Relaxed point defects in Cu2ZnGeTe2Se2 (C2)

Each is one defect in a periodic cell, named by the atoms that it adds and removes. Nearby atoms may have rearranged, and its site needn't be the most stable one. Unless it was free, the lattice is the bulk crystal's, which may come from another functional.

Te in place of one Zn atom (Cu12Ge6Se12Te13Zn5, charge +1, atomic moments summing to 0.7 μB), relaxed in r2SCAN+rVV10:
48
Lattice="-3.8822 8.6707 -5.1716 3.8822 8.6707 5.1716 5.082 0 -10.3515" pbc="T T T"
Se 2.019 9.964 -13.01
Ge -0.039 8.719 -12.744
Cu 2.631 5.79 -11.731
Cu 2.69 11.759 -11.58
Te 0.693 7.135 -10.801
Te 3.124 4.383 -9.708
Te 3.09 10.171 -9.663
Cu 1.156 8.724 -8.881
Se 5.737 7.23 -8.377
Se -0.703 10.128 -8.409
Se 5.71 13.095 -8.358
Ge 3.795 5.945 -7.741
Ge 3.825 11.7 -7.721
Se 1.851 13.014 -7.198
Se 1.852 7.278 -7.128
Cu -0.019 11.647 -6.653
Cu -0.004 5.873 -6.608
Cu 6.413 8.707 -6.637
Te 4.562 4.437 -5.763
Te -1.896 7.349 -5.809
Te 4.587 10.203 -5.733
Zn 2.543 2.827 -5.176
Zn 2.546 8.613 -5.173
Zn 2.546 14.216 -5.177
Te 0.528 4.436 -4.588
Te 0.503 10.202 -4.62
Te 6.985 7.354 -4.542
Cu 5.095 5.875 -3.744
Cu -1.32 8.704 -3.714
Cu 5.108 11.647 -3.699
Se 3.237 7.273 -3.22
Se 3.238 13.015 -3.155
Ge 1.292 5.942 -2.608
Ge 1.263 11.702 -2.632
Se -0.649 7.228 -1.974
Se -0.623 13.094 -1.992
Se 5.79 10.129 -1.943
Cu 3.933 8.723 -1.469
Te 1.997 10.171 -0.69
Te 1.964 4.377 -0.639
Te 0.008 1.95 -0.015
Zn 0.002 8.567 0
Zn 0.001 14.395 0.001
Te 4.395 7.128 0.446
Cu 2.395 11.764 1.224
Cu 2.457 5.789 1.382
Ge 5.13 8.712 2.39
Se 3.069 9.958 2.643

Cu in place of one Se atom (Cu13Ge6Se11Te12Zn6, charge -1), loosely relaxed in r2SCAN+rVV10:
48
Lattice="-3.8822 8.6707 -5.1716 3.8822 8.6707 5.1716 5.082 0 -10.3515" pbc="T T T"
Cu 1.942 10.061 -13.289
Cu 2.537 5.741 -11.774
Cu 2.84 11.678 -11.819
Te 0.611 7.224 -11.027
Zn 5.02 8.558 -10.361
Zn 5.091 14.448 -10.257
Zn 5.267 2.635 -10.069
Te 3.146 4.3 -9.754
Te 2.972 10.14 -9.841
Cu 1.112 8.613 -8.976
Se 5.726 7.245 -8.397
Se -0.678 10.116 -8.41
Se 5.768 12.985 -8.408
Ge 3.809 0.276 -7.847
Ge 3.786 5.888 -7.794
Ge 3.789 11.679 -7.811
Se 1.842 13.009 -7.163
Se 1.858 7.25 -7.146
Cu 0.016 11.568 -6.655
Cu -0.024 5.87 -6.553
Cu 6.472 8.667 -6.62
Te 4.588 4.23 -5.923
Te 4.604 10.183 -5.807
Te -1.872 7.41 -5.689
Zn 2.492 2.737 -5.238
Zn 2.619 8.553 -5.18
Zn 2.51 14.348 -5.195
Te 0.51 4.377 -4.563
Te 6.87 7.232 -4.56
Te 0.644 10.216 -4.593
Cu 5.029 5.647 -3.857
Cu -1.203 8.831 -3.678
Cu 5.047 11.619 -3.736
Se 3.225 7.139 -3.257
Se 3.245 13.09 -3.19
Ge 1.227 0.18 -2.574
Ge 1.242 5.902 -2.574
Ge 1.324 11.741 -2.567
Se -0.744 7.242 -1.985
Se 5.599 10.091 -1.985
Se -0.542 13.178 -1.957
Cu 3.834 8.599 -1.472
Te 2.027 4.36 -0.606
Te 1.984 10.115 -0.611
Te 4.375 7.273 0.618
Cu 2.476 5.818 1.408
Cu 2.532 11.526 1.444
Se 3.208 10.175 3.311

Cu in place of one Se atom (Cu13Ge6Se11Te12Zn6, charge -3), loosely relaxed in r2SCAN+rVV10:
48
Lattice="-3.8822 8.6707 -5.1716 3.8822 8.6707 5.1716 5.082 0 -10.3515" pbc="T T T"
Cu 2.052 10.023 -12.985
Ge 0.064 8.832 -12.895
Cu 2.815 12.034 -11.843
Cu 2.597 5.72 -11.714
Te 0.511 6.988 -10.95
Te 2.813 9.901 -10.508
Zn 5.142 14.434 -10.154
Zn 5.395 2.422 -9.838
Te 3.215 4.271 -9.718
Cu 1.076 8.609 -9.099
Se 5.672 7.332 -8.389
Se -0.665 10.101 -8.402
Se 5.78 12.975 -8.345
Ge 3.661 11.568 -8.016
Ge 3.742 5.949 -7.806
Se 1.833 7.348 -7.183
Se 1.763 13.014 -7.126
Cu 0.037 5.871 -6.577
Cu 6.463 8.708 -6.564
Cu -0.061 11.592 -6.649
Te 4.55 4.359 -5.867
Te 4.569 10.229 -5.789
Te -1.855 7.378 -5.738
Zn 2.548 2.703 -5.247
Zn 2.626 8.63 -5.192
Zn 2.401 14.216 -5.139
Te 0.558 4.346 -4.603
Te 0.608 10.249 -4.579
Te 6.931 7.25 -4.523
Cu 5.029 5.739 -3.775
Cu -1.205 8.782 -3.754
Cu 5.102 11.623 -3.724
Se 3.2 7.216 -3.264
Se 3.241 13.028 -3.151
Ge 1.199 0.186 -2.586
Ge 1.274 5.868 -2.604
Ge 1.289 11.737 -2.52
Se -0.695 7.189 -2.05
Se 5.712 10.068 -1.992
Se -0.471 13.344 -1.99
Cu 3.88 8.656 -1.483
Te 1.931 4.349 -0.598
Te 1.996 10.117 -0.562
Zn -0.062 8.55 -0.082
Te 4.362 7.297 0.593
Cu 2.395 5.901 1.342
Cu 2.551 11.541 1.484
Se 3.218 10.188 3.348

Cu in place of one Se atom (Cu13Ge6Se11Te12Zn6, charge -2, atomic moments summing to 0.7 μB), relaxed in r2SCAN+rVV10:
48
Lattice="-3.8822 8.6707 -5.1716 3.8822 8.6707 5.1716 5.082 0 -10.3515" pbc="T T T"
Cu 2.058 10.047 -12.975
Cu 2.817 12.045 -11.766
Cu 2.582 5.735 -11.719
Te 0.518 7.043 -10.993
Te 2.841 9.902 -10.478
Zn 5.144 14.398 -10.169
Zn 5.325 2.421 -9.86
Te 3.188 4.286 -9.72
Cu 1.079 8.62 -9.099
Se 5.697 7.345 -8.398
Se -0.667 10.105 -8.402
Se 5.771 12.966 -8.332
Ge 3.66 11.555 -8.002
Ge 3.942 0.169 -7.785
Ge 3.761 5.967 -7.822
Se 1.837 7.341 -7.201
Se 1.75 13.005 -7.118
Cu 0.044 5.871 -6.574
Cu 6.459 8.712 -6.551
Cu -0.055 11.572 -6.628
Te 4.549 4.39 -5.863
Te 4.549 10.213 -5.775
Te -1.858 7.366 -5.736
Zn 2.553 2.72 -5.238
Zn 2.603 8.604 -5.191
Zn 2.405 14.24 -5.165
Te 0.552 4.343 -4.602
Te 0.566 10.229 -4.554
Te 6.932 7.233 -4.534
Cu 5.024 5.739 -3.747
Cu -1.255 8.761 -3.735
Cu 5.1 11.609 -3.714
Se 3.197 7.208 -3.246
Se 3.254 13.053 -3.172
Ge 1.21 0.18 -2.583
Ge 1.27 5.838 -2.587
Ge 1.318 11.746 -2.546
Se -0.685 7.174 -2.037
Se 5.745 10.07 -1.995
Se -0.468 13.309 -2.018
Cu 3.884 8.672 -1.496
Te 1.94 4.312 -0.567
Te 2.018 10.147 -0.587
Zn -0.027 8.553 -0.102
Te 4.366 7.319 0.589
Cu 2.41 5.906 1.327
Cu 2.545 11.55 1.49
Se 3.22 10.174 3.343

Cu in place of one Te atom (Cu13Ge6Se12Te11Zn6, charge +1), relaxed in r2SCAN+rVV10:
48
Lattice="-3.8822 8.6707 -5.1716 3.8822 8.6707 5.1716 5.082 0 -10.3515" pbc="T T T"
Se 1.776 10.154 -13.553
Cu 2.592 5.799 -11.801
Cu 2.554 11.535 -11.798
Te 0.677 7.247 -10.971
Zn 5.013 2.841 -10.371
Zn 5.015 8.572 -10.341
Te 3.079 4.443 -9.668
Te 2.965 10.208 -9.713
Cu 1.155 8.62 -8.878
Se 5.723 7.218 -8.389
Se -0.637 10.128 -8.398
Se 5.819 13.017 -8.412
Ge 3.73 0.107 -7.755
Ge 3.859 11.721 -7.774
Ge 3.937 5.729 -7.52
Se 1.864 12.976 -7.167
Se 1.94 7.165 -7.143
Cu 6.443 8.695 -6.686
Cu 0.034 5.819 -6.606
Cu 0.023 11.545 -6.598
Te -1.868 7.298 -5.79
Te 4.567 10.175 -5.803
Cu 4.671 4.381 -5.701
Zn 2.747 2.875 -5.19
Zn 2.517 8.578 -5.247
Zn 2.539 14.327 -5.173
Te 0.616 4.359 -4.606
Te 6.909 7.25 -4.646
Te 0.495 10.158 -4.552
Cu 5.079 11.596 -3.755
Cu 5.08 5.814 -3.656
Cu -1.437 8.749 -3.728
Se 3.216 7.207 -3.293
Se 3.21 13.011 -3.194
Ge 1.26 0.157 -2.607
Ge 1.257 5.914 -2.594
Ge 1.253 11.692 -2.58
Se -0.684 7.252 -2
Se -0.746 13.027 -1.965
Se 5.751 10.184 -1.936
Cu 3.944 8.642 -1.49
Te 2.029 4.378 -0.625
Te 2.02 10.101 -0.643
Zn 0.005 14.349 -0.009
Te 4.397 7.262 0.6
Cu 2.488 5.814 1.423
Cu 2.56 11.547 1.362
Se 3.198 10.142 3.188

Cu in place of one Te atom (Cu13Ge6Se12Te11Zn6, charge -1), loosely relaxed in r2SCAN+rVV10:
48
Lattice="-3.8822 8.6707 -5.1716 3.8822 8.6707 5.1716 5.082 0 -10.3515" pbc="T T T"
Se 1.796 10.174 -13.553
Cu 2.58 5.756 -11.809
Cu 2.481 11.526 -11.726
Te 0.705 7.263 -10.995
Zn 5.011 2.849 -10.373
Zn 5.025 8.595 -10.401
Zn 5.041 14.336 -10.383
Te 3.043 4.426 -9.691
Te 2.994 10.149 -9.706
Cu 1.118 8.614 -8.869
Se 5.757 7.317 -8.495
Se -0.66 10.12 -8.363
Se 5.797 12.997 -8.44
Ge 3.722 0.131 -7.775
Ge 3.839 11.703 -7.78
Ge 3.987 5.801 -7.563
Se 1.873 7.148 -7.161
Se 1.884 12.982 -7.09
Cu 6.427 8.687 -6.677
Cu -0.005 5.76 -6.564
Cu 0.017 11.557 -6.584
Te -1.893 7.26 -5.774
Te 4.557 10.161 -5.795
Cu 4.749 4.529 -5.734
Zn 2.503 8.549 -5.287
Zn 3.019 3.006 -5.158
Zn 2.591 14.358 -5.143
Te 0.655 4.306 -4.595
Te 6.844 7.202 -4.643
Te 0.495 10.157 -4.541
Cu -1.444 8.739 -3.748
Cu 5.073 11.54 -3.719
Cu 5.042 5.732 -3.64
Se 3.224 7.216 -3.287
Se 3.211 12.994 -3.185
Ge 1.283 0.148 -2.599
Ge 1.255 5.914 -2.641
Ge 1.22 11.719 -2.564
Se -0.701 7.228 -2.027
Se -0.839 13.029 -1.968
Se 5.779 10.208 -1.866
Cu 3.962 8.66 -1.482
Te 2.017 10.111 -0.656
Te 2.009 4.396 -0.641
Te 4.424 7.249 0.602
Cu 2.471 5.825 1.407
Cu 2.572 11.526 1.37
Se 3.209 10.123 3.206

Cu in place of one Te atom (Cu13Ge6Se12Te11Zn6, charge -3), loosely relaxed in r2SCAN+rVV10:
48
Lattice="-3.8822 8.6707 -5.1716 3.8822 8.6707 5.1716 5.082 0 -10.3515" pbc="T T T"
Se 1.771 10.052 -13.647
Se 3.602 13.321 -12.117
Cu 2.569 5.754 -11.827
Cu 2.438 11.314 -11.816
Te 0.698 7.275 -11.023
Zn 4.983 14.319 -10.369
Te 3.147 4.419 -9.743
Te 2.965 10.164 -9.703
Cu 1.126 8.6 -8.87
Se 5.666 7.429 -8.591
Se -0.643 10.152 -8.469
Se 5.848 12.981 -8.47
Ge 3.86 11.72 -7.782
Ge 4.012 5.827 -7.613
Se 1.927 7.162 -7.161
Se 1.928 12.989 -7.027
Cu 6.447 8.625 -6.669
Cu 0.101 5.705 -6.58
Cu 0.06 11.479 -6.619
Cu 5.288 4.824 -5.891
Te -1.887 7.153 -5.842
Te 4.598 10.147 -5.82
Zn 2.501 8.578 -5.258
Zn 2.659 14.339 -5.062
Zn 3.472 3.715 -4.735
Te 6.73 7.092 -4.621
Te 0.726 4.319 -4.544
Te 0.543 10.15 -4.517
Cu -1.416 8.665 -3.844
Cu 5.23 11.471 -3.753
Cu 4.835 5.555 -3.646
Se 3.211 7.248 -3.227
Se 3.422 12.945 -3.241
Ge 1.33 0.145 -2.623
Ge 1.238 5.956 -2.593
Ge 7.492 8.774 -2.645
Ge 1.168 12.023 -2.58
Se -0.724 7.264 -2.017
Se 5.805 10.238 -1.84
Cu 4.02 8.699 -1.451
Te 2.05 10.195 -0.743
Te 2.095 4.396 -0.64
Zn -0.02 8.745 -0.151
Zn 0.02 2.842 -0.041
Te 4.423 7.214 0.621
Cu 2.368 5.899 1.385
Cu 2.647 11.487 1.362
Se 3.235 10.08 3.218

Cu in place of one Ge atom (Cu13Ge5Se12Te12Zn6, charge -3), loosely relaxed in r2SCAN+rVV10:
48
Lattice="-3.8822 8.6707 -5.1716 3.8822 8.6707 5.1716 5.082 0 -10.3515" pbc="T T T"
Se 1.898 10.095 -13.543
Cu 2.597 11.552 -11.823
Cu 2.513 5.778 -11.728
Te 0.644 7.321 -11.034
Zn 5.003 8.576 -10.354
Zn 5.011 14.437 -10.332
Zn 5.142 2.738 -10.237
Te 3.072 4.331 -9.725
Te 2.993 10.162 -9.717
Cu 1.122 8.618 -8.93
Se 5.74 7.236 -8.402
Se -0.667 10.142 -8.403
Se 5.782 13.04 -8.402
Cu 3.813 0.222 -7.761
Ge 3.814 5.884 -7.762
Ge 3.812 11.734 -7.763
Se 1.886 7.236 -7.123
Se 1.843 13.04 -7.122
Cu 0.04 5.779 -6.614
Cu 6.497 8.617 -6.593
Cu 0.038 11.549 -6.602
Te 4.554 4.332 -5.799
Te -1.837 7.28 -5.803
Te 4.63 10.165 -5.807
Zn 2.486 2.738 -5.288
Zn 2.623 8.576 -5.172
Zn 2.617 14.433 -5.191
Te 0.569 10.13 -4.563
Te 0.516 4.385 -4.542
Te 6.983 7.322 -4.49
Cu 5.115 5.778 -3.797
Cu -1.365 8.691 -3.737
Cu 5.033 11.552 -3.7
Se 3.268 7.219 -3.211
Se 3.203 13.03 -3.229
Ge 1.27 0.167 -2.588
Ge 1.272 5.957 -2.587
Ge 1.271 11.71 -2.587
Se -0.724 7.22 -1.964
Se 5.728 10.094 -1.981
Se -0.659 13.032 -1.943
Cu 3.908 8.69 -1.437
Te 2.028 4.385 -0.632
Te 1.974 10.131 -0.611
Te 4.381 7.276 0.628
Cu 2.502 5.779 1.441
Cu 2.505 11.548 1.43
Se 3.209 10.142 3.232

Cu in place of one Ge atom (Cu13Ge5Se12Te12Zn6, charge -1), loosely relaxed in r2SCAN+rVV10:
48
Lattice="-3.8822 8.6707 -5.1716 3.8822 8.6707 5.1716 5.082 0 -10.3515" pbc="T T T"
Se 1.873 10.121 -13.504
Cu 2.612 11.595 -11.834
Cu 2.533 5.79 -11.713
Te 0.647 7.324 -11.028
Zn 5.05 8.551 -10.351
Zn 5.001 14.386 -10.301
Zn 5.117 2.712 -10.246
Te 3.075 4.33 -9.732
Te 3.039 10.168 -9.747
Cu 1.171 8.643 -8.945
Se 5.752 7.226 -8.389
Se -0.662 10.116 -8.406
Se 5.776 13.031 -8.368
Cu 3.814 0.189 -7.763
Ge 3.813 5.877 -7.761
Ge 3.813 11.697 -7.761
Se 1.848 13.03 -7.156
Se 1.873 7.226 -7.137
Cu 0.015 5.803 -6.581
Cu 6.45 8.64 -6.579
Cu 0.037 11.558 -6.62
Te 4.552 4.331 -5.791
Te -1.875 7.285 -5.758
Te 4.586 10.169 -5.775
Zn 2.509 2.715 -5.28
Zn 2.575 8.551 -5.174
Zn 2.627 14.387 -5.226
Te 0.526 4.361 -4.556
Te 0.537 10.15 -4.564
Te 6.981 7.323 -4.498
Cu 5.095 5.791 -3.81
Cu -1.383 8.721 -3.708
Cu 5.018 11.595 -3.687
Se 3.262 7.223 -3.203
Se 3.2 13.064 -3.218
Ge 1.271 0.141 -2.587
Ge 1.271 5.912 -2.586
Ge 1.273 11.717 -2.588
Se -0.719 7.223 -1.971
Se 5.753 10.118 -2.018
Se -0.655 13.064 -1.957
Cu 3.925 8.72 -1.465
Te 2.015 4.361 -0.616
Te 2.005 10.151 -0.609
Te 4.419 7.284 0.584
Cu 2.528 5.804 1.407
Cu 2.505 11.558 1.449
Se 3.203 10.114 3.233

Cu in place of one Ge atom (Cu13Ge5Se12Te12Zn6, charge -2, atomic moments summing to 0.8 μB), loosely relaxed in r2SCAN+rVV10:
48
Lattice="-3.8822 8.6707 -5.1716 3.8822 8.6707 5.1716 5.082 0 -10.3515" pbc="T T T"
Se 1.881 10.116 -13.519
Cu 2.609 11.584 -11.831
Cu 2.525 5.783 -11.72
Te 0.649 7.319 -11.027
Zn 5.02 8.561 -10.352
Zn 5.007 14.405 -10.312
Zn 5.122 2.725 -10.244
Te 3.073 4.332 -9.729
Te 3.018 10.171 -9.736
Cu 1.161 8.63 -8.939
Se 5.745 7.229 -8.397
Se -0.661 10.125 -8.405
Se 5.779 13.031 -8.383
Cu 3.814 0.198 -7.762
Ge 3.812 5.881 -7.763
Ge 3.812 11.715 -7.762
Se 1.88 7.229 -7.128
Se 1.846 13.03 -7.141
Cu 0.024 5.794 -6.591
Cu 6.463 8.629 -6.585
Cu 0.037 11.55 -6.609
Te 4.552 4.333 -5.797
Te -1.861 7.285 -5.775
Te 4.607 10.171 -5.788
Zn 2.503 2.727 -5.281
Zn 2.606 8.561 -5.174
Zn 2.622 14.405 -5.213
Te 0.556 10.137 -4.56
Te 0.522 4.37 -4.547
Te 6.979 7.317 -4.497
Cu 5.102 5.783 -3.804
Cu -1.378 8.712 -3.715
Cu 5.019 11.584 -3.691
Se 3.264 7.218 -3.204
Se 3.198 13.053 -3.221
Ge 1.272 0.155 -2.586
Ge 1.272 5.932 -2.587
Ge 1.271 11.717 -2.588
Se -0.72 7.218 -1.97
Se 5.745 10.114 -2.005
Se -0.654 13.054 -1.953
Cu 3.921 8.71 -1.456
Te 2.02 4.37 -0.626
Te 1.987 10.137 -0.615
Te 4.406 7.283 0.603
Cu 2.519 5.794 1.418
Cu 2.505 11.549 1.436
Se 3.204 10.124 3.231

Zn in place of one Se atom (Cu12Ge6Se11Te12Zn7, charge -2), relaxed in r2SCAN+rVV10:
48
Lattice="-3.8822 8.6707 -5.1716 3.8822 8.6707 5.1716 5.082 0 -10.3515" pbc="T T T"
Zn 2.134 10.098 -13.199
Ge 0.043 8.788 -12.856
Cu 2.801 12.053 -11.76
Cu 2.559 5.701 -11.737
Te 0.519 6.997 -10.935
Te 2.833 9.931 -10.471
Zn 5.127 14.408 -10.161
Zn 5.307 2.619 -10.02
Te 3.158 4.291 -9.712
Cu 1.081 8.622 -9.093
Se 5.678 7.336 -8.376
Se -0.66 10.11 -8.393
Se 5.762 12.946 -8.353
Ge 3.656 11.548 -7.981
Ge 3.745 5.965 -7.801
Se 1.828 7.346 -7.186
Se 1.775 13.014 -7.123
Cu 0.035 5.867 -6.573
Cu -0.048 11.593 -6.648
Cu 6.468 8.702 -6.545
Te 4.514 4.365 -5.855
Te 4.57 10.214 -5.771
Te -1.868 7.362 -5.739
Zn 2.515 2.697 -5.234
Zn 2.617 8.618 -5.194
Zn 2.4 14.216 -5.132
Te 0.542 4.346 -4.6
Te 0.606 10.267 -4.566
Te 6.937 7.248 -4.506
Cu 5.029 5.74 -3.767
Cu -1.077 8.666 -3.76
Cu 5.08 11.595 -3.703
Se 3.198 7.215 -3.264
Se 3.234 13.022 -3.138
Ge 1.222 0.191 -2.578
Ge 1.279 5.871 -2.624
Ge 1.298 11.727 -2.506
Se -0.697 7.149 -2.006
Se 5.722 10.043 -1.982
Se -0.476 13.316 -2.005
Cu 3.878 8.639 -1.48
Te 1.981 4.399 -0.62
Te 2.007 10.107 -0.563
Zn -0.054 8.549 -0.075
Te 4.367 7.309 0.618
Cu 2.395 5.913 1.353
Cu 2.545 11.537 1.477
Se 3.219 10.182 3.335

Zn in place of one Se atom (Cu12Ge6Se11Te12Zn7, charge -4), relaxed in r2SCAN+rVV10:
48
Lattice="-3.8822 8.6707 -5.1716 3.8822 8.6707 5.1716 5.082 0 -10.3515" pbc="T T T"
Zn 2.128 10.114 -13.155
Ge 0.027 8.8 -12.817
Cu 2.622 5.667 -11.727
Cu 2.728 12.088 -11.647
Te 0.592 6.98 -10.91
Te 2.823 9.888 -10.492
Zn 4.996 14.437 -10.15
Te 3.201 4.095 -9.814
Cu 1.021 8.679 -9.073
Se 5.791 7.402 -8.413
Se -0.725 10.174 -8.428
Se 5.732 12.988 -8.378
Ge 3.637 11.553 -8.001
Ge 3.602 6.089 -7.945
Se 1.562 7.515 -7.061
Se 1.77 13.023 -7.115
Cu 6.466 8.749 -6.551
Cu -0.054 11.587 -6.64
Cu -0.102 5.909 -6.528
Te 4.424 4.421 -5.894
Te 4.503 10.185 -5.783
Te -2.003 7.378 -5.708
Zn 2.491 2.76 -5.261
Zn 2.563 8.607 -5.192
Zn 2.489 14.172 -5.125
Te 0.491 4.373 -4.593
Te 0.601 10.244 -4.576
Te 6.855 7.303 -4.469
Cu 4.98 5.734 -3.764
Cu -1.143 8.693 -3.767
Cu 5.036 11.575 -3.726
Se 3.174 7.23 -3.241
Se 3.243 13.026 -3.096
Ge 1.194 0.19 -2.607
Ge 1.267 5.874 -2.617
Ge 1.223 11.762 -2.491
Se -0.691 7.167 -2.012
Se 5.693 10.054 -1.971
Se -0.605 13.38 -1.969
Cu 3.846 8.662 -1.46
Te 1.994 4.416 -0.604
Te 1.995 10.128 -0.531
Zn -0.025 8.556 -0.058
Zn 0.27 2.58 0.331
Te 4.471 7.285 0.568
Cu 2.475 5.962 1.339
Cu 2.53 11.556 1.515
Se 3.239 10.212 3.361

Zn in place of one Te atom (Cu12Ge6Se12Te11Zn7, charge -2), relaxed in r2SCAN+rVV10:
48
Lattice="-3.8822 8.6707 -5.1716 3.8822 8.6707 5.1716 5.082 0 -10.3515" pbc="T T T"
Se 1.823 10.295 -13.522
Cu 2.52 5.821 -11.815
Cu 2.734 11.527 -11.767
Te 0.659 7.381 -11.092
Zn 5.061 2.87 -10.351
Te 3.07 4.46 -9.75
Te 2.975 10.212 -9.684
Cu 1.145 8.61 -8.899
Se 5.735 7.347 -8.615
Se -0.648 10.116 -8.373
Se 5.86 12.986 -8.416
Ge 4.028 5.816 -7.671
Ge 3.885 11.719 -7.731
Se 1.939 7.157 -7.178
Se 1.906 12.949 -6.968
Cu 6.415 8.585 -6.681
Cu 0.003 11.523 -6.576
Cu 0.023 5.826 -6.525
Te -1.909 7.296 -5.735
Te 4.652 10.156 -5.746
Zn 4.873 4.535 -5.649
Zn 2.595 8.552 -5.302
Zn 2.991 3.079 -5.12
Zn 2.65 14.46 -5.136
Te 6.618 6.671 -4.986
Te 0.654 4.359 -4.551
Te 0.561 10.107 -4.565
Cu -1.464 8.825 -3.729
Cu 5.111 11.605 -3.683
Cu 4.936 5.705 -3.412
Se 3.223 7.284 -3.222
Se 3.267 13.076 -3.191
Ge 7.468 8.857 -2.865
Ge 1.324 11.731 -2.662
Ge 1.289 0.162 -2.585
Ge 1.234 5.989 -2.606
Se -0.652 13.044 -2.05
Se -0.75 7.286 -2.03
Se 5.775 10.361 -1.779
Cu 3.995 8.779 -1.455
Te 2.032 4.419 -0.663
Te 2.006 10.187 -0.668
Zn -0.084 8.682 -0.124
Zn -0.001 14.278 -0.009
Te 4.434 7.306 0.596
Cu 2.499 5.856 1.377
Cu 2.631 11.522 1.427
Se 3.196 10.076 3.256

Zn in place of one Te atom (Cu12Ge6Se12Te11Zn7, charge -4), loosely relaxed in r2SCAN+rVV10:
48
Lattice="-3.8822 8.6707 -5.1716 3.8822 8.6707 5.1716 5.082 0 -10.3515" pbc="T T T"
Se 1.874 10.121 -13.54
Se 3.622 12.955 -12.161
Cu 2.536 5.738 -11.819
Cu 1.917 11.338 -11.518
Te 0.679 7.328 -11.101
Zn 4.868 14.226 -10.49
Te 3.226 4.449 -9.722
Te 2.978 10.085 -9.619
Cu 1.101 8.517 -8.868
Se 5.747 7.458 -8.678
Se 5.863 13.017 -8.504
Se -0.624 10.096 -8.422
Ge 3.891 11.731 -7.77
Ge 4.037 5.989 -7.687
Se 1.933 7.181 -7.111
Se 1.897 12.966 -7.028
Cu 6.475 8.664 -6.752
Cu 0.044 5.713 -6.55
Cu 0.058 11.445 -6.593
Zn 5.122 4.871 -5.805
Te -1.945 7.143 -5.793
Te 4.673 10.174 -5.781
Zn 3.41 3.085 -5.301
Zn 2.555 8.632 -5.243
Zn 2.683 14.409 -5.102
Te 6.602 6.995 -4.795
Te 0.854 4.27 -4.608
Te 0.575 10.153 -4.497
Cu -1.379 8.668 -3.81
Cu 5.325 11.496 -3.711
Cu 4.91 5.719 -3.47
Se 3.525 13.038 -3.315
Se 3.217 7.312 -3.194
Ge 7.436 8.906 -2.76
Ge 1.223 12.139 -2.651
Ge 1.329 0.128 -2.596
Ge 1.241 5.947 -2.634
Se -0.741 7.252 -2.008
Se 5.728 10.387 -1.659
Cu 3.944 8.73 -1.345
Te 2.127 4.41 -0.667
Te 1.989 10.293 -0.745
Zn -0.026 8.787 -0.236
Zn 0.125 2.844 0.05
Te 4.395 7.185 0.674
Cu 2.703 11.551 1.362
Cu 2.375 5.779 1.497
Se 3.272 10.129 3.245

Zn in place of one Ge atom (Cu12Ge5Se12Te12Zn7, charge -2), loosely relaxed in r2SCAN+rVV10:
48
Lattice="-3.8822 8.6707 -5.1716 3.8822 8.6707 5.1716 5.082 0 -10.3515" pbc="T T T"
Se 1.918 10.127 -13.559
Cu 2.596 11.567 -11.803
Cu 2.547 5.773 -11.745
Te 0.665 7.28 -10.972
Zn 5.009 8.585 -10.358
Zn 5.131 2.756 -10.277
Zn 5.039 14.406 -10.341
Te 3.076 4.341 -9.726
Te 2.996 10.171 -9.718
Cu 1.137 8.638 -8.899
Se 5.737 7.235 -8.413
Se -0.667 10.139 -8.396
Se 5.769 13.028 -8.394
Zn 3.813 0.198 -7.759
Ge 3.814 5.893 -7.764
Ge 3.815 11.723 -7.763
Se 1.89 7.234 -7.111
Se 1.858 13.026 -7.13
Cu 0.042 5.782 -6.612
Cu 6.482 8.636 -6.619
Cu 0.043 11.55 -6.602
Te 4.55 4.34 -5.8
Te -1.842 7.277 -5.803
Te 4.627 10.172 -5.808
Zn 2.495 2.758 -5.251
Zn 2.615 8.586 -5.168
Zn 2.593 14.4 -5.183
Te 0.565 10.144 -4.557
Te 0.505 4.384 -4.542
Te 6.961 7.278 -4.548
Cu 5.08 5.769 -3.779
Cu -1.359 8.685 -3.744
Cu 5.04 11.564 -3.719
Se 3.253 7.223 -3.207
Se 3.207 13.025 -3.217
Ge 1.271 0.164 -2.589
Ge 1.271 5.952 -2.587
Ge 1.273 11.712 -2.586
Se -0.71 7.225 -1.97
Se 5.704 10.123 -1.964
Se -0.661 13.027 -1.954
Cu 3.895 8.68 -1.431
Te 2.037 4.386 -0.631
Te 1.978 10.143 -0.615
Te 4.387 7.274 0.626
Cu 2.5 5.783 1.439
Cu 2.5 11.549 1.431
Se 3.209 10.136 3.223

Ge in place of one Se atom (Cu12Ge7Se11Te12Zn6, charge -2), relaxed in r2SCAN+rVV10:
48
Lattice="-3.8822 8.6707 -5.1716 3.8822 8.6707 5.1716 5.082 0 -10.3515" pbc="T T T"
Ge 2.139 10.17 -13.492
Cu 2.558 5.783 -11.768
Cu 2.525 11.702 -11.8
Te 0.619 7.23 -10.993
Zn 5.018 8.594 -10.386
Zn 5.104 2.682 -10.192
Te 3.003 10.22 -9.832
Te 3.05 4.357 -9.738
Cu 1.179 8.669 -8.981
Se 5.737 7.25 -8.422
Se -0.666 10.117 -8.414
Se 5.757 13.003 -8.373
Ge 4.001 0.3 -7.788
Ge 3.804 5.91 -7.783
Ge 3.793 11.666 -7.771
Se 1.867 7.258 -7.168
Se 1.824 12.988 -7.136
Cu 0.077 5.751 -6.665
Cu 6.482 8.623 -6.608
Cu 0.012 11.52 -6.605
Te -1.787 7.262 -5.837
Te 4.613 10.144 -5.782
Te 4.522 4.436 -5.74
Zn 2.52 2.777 -5.219
Zn 2.572 8.593 -5.204
Zn 2.516 14.347 -5.198
Te 0.505 4.383 -4.555
Te 0.522 10.119 -4.557
Te 6.981 7.286 -4.503
Cu 5.07 5.845 -3.687
Cu -1.374 8.593 -3.742
Cu 5.083 11.537 -3.695
Se 3.207 7.273 -3.219
Se 3.207 12.977 -3.247
Ge 1.252 0.158 -2.596
Ge 1.301 5.902 -2.558
Ge 1.238 11.714 -2.601
Se -0.669 7.197 -1.982
Se 5.734 10.073 -1.942
Se -0.653 13.088 -1.927
Cu 3.876 8.669 -1.415
Te 2.001 4.327 -0.618
Te 1.984 10.168 -0.627
Zn 0.038 14.414 0.049
Te 4.363 7.254 0.623
Cu 2.47 5.758 1.415
Cu 2.499 11.551 1.432
Se 3.195 10.123 3.208
